Relaxed structures: Ca3V on amorphous Al2O3

The learned potential PET-MAD made the oxide and the electrode by melting and quenching. DFT then relaxed the atoms toward forces of 0.1 eV/Å.

A periodic stack of oxide and electrode (Al58Ca26O87V8), relaxed in r2SCAN:
179
Lattice="10.5 0 0 0 10.5 0 0 0 26.8953" pbc="T T T"
O 6.307 3.612 0.204
O 2.662 4.065 0.189
O 9.212 4.287 0.178
Al 2.926 5.899 0.218
O 6.566 6.091 0.446
Al 5.801 1.935 0.529
Al 0.474 0.533 0.665
O 4.048 1.498 0.74
Al 3.701 10.206 0.912
O 1.876 9.876 0.956
Al 2.67 2.593 1.093
Al 7.61 4.737 1.092
O 1.213 6.113 1.083
Al 5.75 7.598 1.213
Al 1.28 7.975 1.181
O 9.924 8.26 1.22
Al 10.31 5.151 1.35
O 4.113 6.621 1.59
O 5.11 9.418 1.69
O 8.801 5.971 1.918
O 6.351 1.417 2.105
O 10.357 1.127 2.218
Al 8.611 7.899 2.537
O 6.762 7.559 2.647
O 8.243 9.69 2.587
O 7.568 3.969 2.71
O 2.279 2.432 2.785
O 0.143 4.197 2.776
Al 6.514 10.219 2.786
O 2.007 7.941 2.876
Al 0.53 2.507 3.254
Al 3.333 6.679 3.25
Al 6.672 2.621 3.481
Al 9.335 0.336 3.575
Al 8.44 5.329 3.629
O 2.716 5.087 3.775
O 4.914 2.976 3.951
O 8.957 7.158 4.046
O 7.751 1.192 4.093
Al 3.089 3.26 4.204
O 6.054 9.506 4.329
Al 0.858 5.15 4.411
Al 6.213 7.593 4.381
Al 1.292 8.578 4.403
O 10.28 9.514 4.547
O 10.172 1.672 4.571
O 4.38 7.374 4.589
O 6.924 5.791 4.658
O 1.294 3.484 4.958
O 9.584 5.04 5
O 1.186 6.874 5.082
O 6.979 3.16 5.288
O 2.532 9.564 5.301
O 3.384 2.007 5.603
Al 8.515 6.647 5.735
Al 5.098 2.523 5.775
Al 7.801 1.623 5.872
O 7.169 7.907 5.906
Al 0.154 2.565 6.013
Al 6.585 4.713 6.028
Al 3.758 8.447 6.03
Al 6.583 9.646 6.034
O 6.102 1.126 6.435
Al 9.854 9.353 6.423
O 8.284 10.369 6.405
Al 2.555 0.65 6.526
O 5.023 4.168 6.606
O 9.704 7.515 6.739
O 9.038 2.59 6.845
Al 1.031 6.894 6.904
O 5.091 9.175 6.899
O 1.105 1.607 7.099
O 7.861 5.36 7.086
O 2.779 7.501 7.19
O 1.385 5.156 7.337
Ca 3.709 5.461 7.983
Al 8.737 4.024 8.095
Ca 5.178 0.269 8.503
Ca 9.356 0.915 8.691
Ca 8.733 7.054 8.87
V 0.746 5.183 9.004
Ca 1.886 8.868 8.952
Ca 1.956 2.218 9.112
V 9.611 3.968 10.41
V 8.075 3.06 10.59
Ca 2.484 4.511 11.73
Ca 4.322 8.514 11.781
Ca 0.261 7.263 12.088
Ca 8.082 9.891 12.126
Ca 7.039 5.74 12.217
Ca 5.321 1.815 12.305
Ca 1.494 0.49 12.524
Ca 9.242 3.021 13.389
V 6.301 8.139 14.397
Ca 3.695 6.521 14.725
V 7.99 7.805 14.729
V 4.207 9.709 14.681
V 10.397 8.996 14.856
V 1.645 9.039 14.971
Ca 0.154 5.873 15.501
Ca 7.085 0.404 15.622
Ca 3.616 2.44 15.596
Ca 6.843 4.707 16.029
Ca 0.188 1.258 16.175
Ca 6.105 7.944 17.553
Ca 3.042 9.611 17.796
Ca 9.885 8.503 18.144
Ca 2.986 5.812 18.289
Ca 9.533 3.944 18.562
O 3.991 7.805 18.806
Ca 7.306 0.967 19.526
Al 6.171 4.372 19.453
O 6.611 7.667 19.86
O 1.602 10.247 19.89
O 0.327 2.589 19.966
O 2.332 4.934 20.239
Al 4.921 7.421 20.237
O 9.429 10.268 20.155
O 6.058 2.776 20.302
O 4.876 5.557 20.355
Al 0.66 6.386 20.427
Al 0.28 0.894 20.466
O 9.566 7.441 20.621
Al 1.254 3.709 20.945
Al 7.781 7.124 21.03
Al 2.49 9.21 20.981
O 1.845 7.566 21.336
O 4.269 8.765 21.342
Al 3.737 4.581 21.396
Al 9.482 9.04 21.413
O 2.601 3.063 21.828
O 0.35 5.014 21.83
O 7.241 0.82 21.883
O 7.411 5.743 21.919
Al 6.024 2.311 22.028
O 7.891 8.613 22.08
O 10.344 1.264 22.325
O 2.5 10.258 22.417
O 4.91 3.703 22.529
O 4.69 1.111 22.745
O 0.004 9.259 22.796
O 7.541 3.025 22.851
O 3.425 5.667 22.862
Al 4.228 9.773 22.909
Al 2.495 7.123 22.953
Al 7.172 9.908 22.959
Al 8.692 1.661 23.052
Al 3.368 2.24 23.184
Al 7.484 4.744 23.284
Al 1.078 0.245 23.402
Al 0.202 5.267 23.565
O 0.964 6.838 23.851
O 3.397 8.334 23.865
O 5.772 9.517 23.939
Al 4.424 4.751 24.05
O 8.28 0.164 24.088
O 9.037 5.004 24.148
O 1.935 1.62 24.162
Al 0.082 8.342 24.309
O 6.192 4.936 24.5
O 3.58 3.304 24.637
O 9.076 2.309 24.91
O 0.759 4.132 24.877
O 1.233 9.592 24.91
O 9.299 7.973 25.324
Al 2.012 2.958 25.445
Al 9.57 3.879 25.419
Al 2.756 8.83 25.43
Al 8.323 0.934 25.669
O 4.155 5.677 25.74
Al 5.895 9.718 25.734
O 4.142 9.717 26.121
O 6.581 0.873 26.177
Al 5.741 5.088 26.197
O 2.359 7.617 26.6
O 9.43 0.032 26.702
Al 8.828 8.779 26.742
O 6.965 8.704 26.767
O 1.379 1.928 26.884

A periodic stack of oxide and electrode (Al58Ca26O87V8), relaxed in r2SCAN:
179
Lattice="10.5 0 0 0 10.5 0 0 0 26.4817" pbc="T T T"
O 5.159 2.358 0.004
O 0.253 7.269 0.143
O 6.37 10.22 0.21
O 7.379 4.042 0.345
Al 6.323 8.507 0.277
Al 5.683 4.018 0.502
O 0.829 1.551 0.617
O 8.043 8.031 0.676
Al 1.109 3.327 0.785
Al 2.979 5.21 0.908
Al 6.197 1.198 1.011
O 4.982 8.029 1.255
O 0.989 9.433 1.284
Al 8.459 3.413 1.532
O 2.743 3.554 1.583
O 7.843 1.678 1.729
O 10.195 3.862 1.698
O 2.246 6.444 1.941
Al 0.847 7.709 1.92
Al 1.119 0.499 2.084
O 5.358 4.016 2.306
O 5.108 1.317 2.425
Al 8.208 7.685 2.412
O 9.767 6.833 2.541
Al 3.923 2.733 2.635
O 2.664 0.952 2.756
O 6.747 6.746 2.838
Al 5.128 7.6 2.907
Al 8.447 0.514 2.958
O 8.206 4.398 3.002
O 10.21 0.623 3.15
O 7.928 9.291 3.146
Al 6.555 5 3.244
Al 4.122 0.139 3.328
Al 9.915 5.111 3.265
Al 2.411 6.314 3.76
O 4.253 6.33 3.804
O 1.372 7.868 3.786
O 4.685 9.036 3.841
O 1.158 4.903 3.936
O 3.47 3.212 4.31
O 7.918 0.865 4.601
O 4.355 0.638 4.975
Al 10.375 0.7 5.019
O 0.321 2.435 4.982
O 6.537 5.144 4.987
O 9.596 5.684 5.031
Al 1.789 3.455 5.134
Al 7.836 9.423 5.084
Al 0.684 8.693 5.256
O 9.628 9.538 5.264
O 7.67 7.725 5.514
O 1.444 10.324 5.49
Al 4.242 2.236 5.617
O 2.597 5.938 5.567
Al 4.373 6.099 5.691
Al 8.009 6.067 5.654
Al 4.748 9.474 5.741
Al 0.755 5.874 5.837
Al 7.609 1.636 6.207
O 6.442 9.851 6.233
O 5.876 2.456 6.258
O 8.218 3.376 6.259
O 4.657 7.72 6.339
O 2.721 2.292 6.528
O 0.793 7.504 6.52
Al 9.967 2.929 6.596
Al 6.499 4.179 6.562
O 0.86 4.268 6.579
O 4.849 4.892 6.922
Al 2.171 0.535 7.035
O 3.691 10.037 7.158
O 7.49 5.627 7.31
Ca 6.688 7.849 7.633
Ca 2.744 7.981 7.886
Ca 5.503 0.642 8.29
Ca 1.816 3.327 8.522
Ca 9.64 0.645 8.65
Ca 8.65 4.589 8.957
Ca 4.916 5.026 9.252
Ca 2.43 0.111 10.566
V 6.798 2.56 10.597
Ca 0.173 7.106 11.043
V 5.276 1.934 11.125
V 4.827 8.159 11.181
V 3.207 7.528 11.414
Ca 7.412 9.896 11.354
Ca 10.035 2.575 11.988
Ca 3.106 4.228 12.211
Ca 6.956 5.733 12.227
Ca 3.879 0.025 13.796
V 4.375 7.136 13.764
Ca 6.851 2.355 13.931
Ca 0.318 9.608 13.949
V 2.649 7.067 14.05
Ca 10.453 5.306 14.424
Ca 7.205 8.83 14.877
V 1.298 2.074 15.08
Ca 3.553 4.297 15.718
V 1.907 0.955 16.238
Ca 7.255 5.351 16.396
Ca 9.192 1.359 16.929
Ca 3.942 8.127 16.863
Ca 0.28 7.75 17.334
Ca 5.233 1.173 17.429
Ca 0.586 3.977 18.105
Ca 7.379 8.546 18.581
Al 7.809 3.722 19.113
O 9.298 2.683 19.152
O 4.228 7.687 19.204
O 1.519 7.801 19.306
O 2.28 4.991 19.44
O 5.861 10.149 19.464
Al 2.834 6.648 19.644
O 1.255 2.372 20.091
O 6.455 2.57 20.073
Al 9.374 6.382 20.153
Al 4.596 9.106 20.2
O 3.099 10.131 20.169
Al 1.549 9.234 20.258
O 0.262 10.429 20.297
O 3.659 2.626 20.427
O 8.757 8.133 20.39
Al 6.733 0.838 20.471
Al 10.041 1.711 20.455
O 8.111 5.068 20.5
O 8.44 0.594 20.615
Al 2.242 3.764 20.638
Al 2.559 1.235 20.665
Al 5.138 3.309 21.021
Al 9.31 9.629 21.087
O 5.323 5.077 21.162
O 2.982 6.593 21.479
O 10.312 6.313 21.789
O 5.025 8.467 21.811
Al 7.015 5.025 21.855
O 6.029 0.581 22.042
O 1.395 8.739 21.976
O 10.165 2.333 22.175
Al 4.736 6.603 22.151
O 2.043 0.901 22.332
Al 1.431 7.003 22.261
O 2.141 3.81 22.421
O 7.297 3.434 22.606
O 4.88 3.029 22.78
O 6.63 6.484 22.76
O 9.671 9.872 22.806
Al 0.955 10.115 23.153
Al 6.24 1.901 23.29
Al 1.34 2.308 23.256
Al 8.873 2.897 23.256
Al 5.441 9.727 23.264
Al 3.58 3.97 23.524
Al 9.891 5.897 23.517
O 4.176 5.69 23.728
O 7.156 9.231 23.807
O 1.069 6.415 23.908
O 7.952 1.496 23.979
O 9.579 4.292 23.986
Al 7.243 7.472 24.049
Al 8.572 10.342 24.142
O 5.14 0.796 24.251
O 4.39 8.637 24.301
O 0.579 1.126 24.354
O 8.932 7.146 24.473
O 2.89 2.722 24.593
O 1.413 9.252 24.656
Al 4.522 6.663 25.233
Al 3.031 9.032 25.311
Al 3.967 1.488 25.366
O 6.199 7.228 25.444
Al 1.387 6.444 25.61
O 9.52 9.841 25.585
Al 0.848 0.142 25.849
O 2.934 7.272 25.839
O 2.956 0.176 25.988
Al 9.373 8.116 25.988
O 1.608 4.816 26.272
O 4.499 5.237 26.453

A periodic stack of oxide and electrode (Al58Ca26O87V8), relaxed in r2SCAN:
179
Lattice="10.5 0 0 0 10.5 0 0 0 26.9466" pbc="T T T"
O 7.96 9.947 0.037
O 4.615 2.992 0.233
Al 3.714 1.465 0.256
Al 1.962 5.688 0.418
O 5.654 7.677 0.356
O 5.054 0.135 0.603
Al 9.185 5.603 0.649
Al 4.433 8.988 0.639
Al 9.795 9.958 0.6
Al 6.27 3.377 0.742
O 8.54 3.894 0.831
O 1.159 9.771 0.939
Al 6.754 0.218 1.05
O 9.9 1.148 1.047
O 7.147 1.905 1.083
O 0.322 5.326 1.159
O 2.187 7.282 1.226
O 8.171 6.8 1.385
Al 1.242 0.997 1.524
O 5.746 4.933 1.611
Al 6.44 6.568 1.551
Al 8.873 2.349 1.908
O 2.538 4.598 1.895
O 9.531 8.914 1.975
O 3.009 1.384 2.062
O 4.036 8.948 2.387
Al 4.166 4.785 2.478
O 6.812 9.68 2.532
Al 0.919 4.391 2.596
O 0.067 2.862 2.748
Al 2.864 7.671 2.777
Al 8.069 8.301 2.798
O 6.636 7.194 3.212
O 0.713 0.339 3.332
O 4.03 6.388 3.309
Al 0.142 9.171 3.332
O 8.119 1.988 3.435
Al 5.264 9.692 3.501
Al 3.626 1.972 3.6
O 4.529 3.575 3.714
O 5.119 0.935 3.938
O 1.537 8.115 3.87
Al 0.508 1.843 4.221
O 0.896 4.979 4.233
O 9.169 8.543 4.269
Al 5.357 6.949 4.409
Al 6.857 1.501 4.487
O 2.165 2.522 4.512
O 5.087 8.603 4.885
O 7.368 0.08 5.416
Al 5.227 3.927 5.39
O 5.845 5.622 5.471
O 6.6 2.868 5.642
Al 2.316 4.312 5.553
Al 10.288 5.118 5.637
Al 1.6 7.463 5.571
O 10.059 1.61 5.708
O 8.595 4.774 5.827
O 2.613 6.088 5.93
O 10.438 6.861 5.956
Al 9.18 8.103 5.964
O 3.797 3.64 6.316
Al 8.781 0.51 6.376
O 0.865 3.98 6.535
Al 7.294 5.779 6.565
O 7.706 7.481 6.683
O 1.852 8.692 6.758
Ca 5.923 9.381 6.844
O 9.617 9.53 6.943
Al 7.965 3.242 6.95
Al 0.132 2.517 7.324
O 7.966 1.521 7.565
O 1.258 1.132 7.798
Ca 3.489 2.056 7.919
O 7.105 4.576 7.861
Al 0.997 9.74 7.932
Ca 2.664 6.953 8.242
Ca 8.748 8.321 9.119
Ca 9.598 4.551 9.549
Ca 7.309 1.32 9.662
Ca 5.955 5.005 9.781
Ca 1.121 1.273 10.212
V 1.061 8.757 10.62
V 0.645 7.066 10.78
Ca 4.768 8.696 10.9
Ca 2.443 4.59 11.475
Ca 4.685 1.755 12.337
Ca 9.255 10.27 12.39
Ca 8.402 6.784 12.491
V 2.571 7.593 12.849
V 2.118 10.17 12.963
Ca 9.807 3.518 13.221
V 1.68 1.332 13.326
V 0.919 7.496 13.559
Ca 5.138 5.286 14.129
V 2.366 3.574 14.601
V 1.823 5.226 14.574
Ca 6.339 9.085 14.652
Ca 0.035 10.104 15.478
Ca 3.588 0.865 15.772
Ca 7.148 2.346 15.829
Ca 3.013 7.774 16.011
Ca 9.564 6.446 16.148
Ca 0.199 2.808 16.794
Ca 3.435 4.238 17.721
Ca 6.766 6.21 18.075
O 8.737 7.464 18.057
Ca 8.11 9.777 18.33
Ca 1.783 10.145 18.848
Al 9.461 4.365 19.294
Al 9.688 7.307 19.511
O 2.213 4.213 19.611
O 0.447 8.524 19.719
O 10.366 2.769 19.76
O 10.448 5.745 20.014
O 8.547 0.491 20.437
Al 1.53 2.815 20.424
Al 4.852 5.164 20.378
O 6.531 6.132 20.505
O 2.014 1.136 20.569
O 8.303 3.786 20.706
O 8.473 8.06 20.655
Al 9.054 2.132 20.796
Al 1.668 5.45 20.848
O 3.455 6.103 21.126
O 2.69 9.165 21.349
Al 1.024 8.569 21.351
Al 8.759 9.623 21.505
Al 7.232 4.853 21.592
Al 7.011 7.493 21.657
Al 3.149 0.533 21.781
O 5.659 4.095 21.818
O 1.354 3.851 21.955
O 1.28 6.927 21.975
Al 3.535 7.648 22.083
O 5.297 7.966 22.093
O 3.615 2.25 22.282
O 10.385 9.565 22.254
O 9.516 2.123 22.51
O 7.347 9.22 22.489
O 7.716 6.148 22.766
Al 5.247 2.735 22.932
O 4.216 10.339 23.014
Al 5.71 9.427 23.074
O 6.668 1.77 23.312
Al 2.706 3.597 23.313
Al 10.418 3.377 23.481
O 10.111 5.12 23.625
Al 0.909 6.363 23.691
Al 8.327 1.556 23.775
O 2.389 5.332 23.804
O 3.138 7.891 23.845
O 10.13 7.631 23.949
Al 0.009 9.434 24.081
O 1.415 2.667 24.215
O 4.308 3.535 24.236
Al 8.814 6.398 24.215
O 8.914 10.425 24.307
O 1.567 10.22 24.443
Al 3.548 9.646 24.671
O 9.061 2.822 24.809
O 5.426 9.067 24.801
O 5.036 6.135 25.009
Al 3.218 6.419 24.972
O 7.667 7.656 25.068
Al 1.915 1.311 25.232
O 3.61 0.841 25.451
Al 5.953 7.52 25.481
Al 8.386 9.19 25.494
Al 4.758 4.331 25.736
O 8.898 5.521 25.842
O 1.506 6.826 25.788
Al 8.287 3.869 25.936
O 6.55 4.009 26.024
O 10.161 9.035 26.022
O 3.23 8.828 26.318
O 3.302 5.185 26.365
Al 1.542 8.391 26.8
O 1.84 1.751 26.926
